Relaxed surfaces of CdSnAs2 (I-42d)

Miller indices refer to the conventional cell with roughly a = 6.1 Å, c = 12.0 Å. A slab's termination, or an adsorbate's site, needn't be the most stable one. Unless it was free, the lattice is the bulk crystal's, which may come from another functional.

A (110) slab with N added as an adsorbate (As8Cd4NSn4, net moment 1 μB), relaxed in RPBE with the first 8 atoms held:
17
Lattice="7.5979 0 0 -2.3916 7.2117 0 0 0 21.0939" pbc="T T F"
As -1.183 6.24 5.543
As 3.874 2.806 5.839
Cd 3.49 0.135 6.408
Sn 6.245 3.851 6.496
Cd -2.239 7.03 7.951
Sn 2.711 3.561 8.135
As 0.186 2.581 8.235
As 2.75 6.257 8.231
As -0.999 6.268 10.34
As 3.949 2.633 10.352
Cd -1.077 3.581 10.503
Sn 1.554 7.136 10.501
N -0.31 2.195 12.046
Sn -0.017 0.064 12.396
Cd 2.663 3.843 12.36
As 2.65 6.484 12.876
As 0.647 2.322 13.615
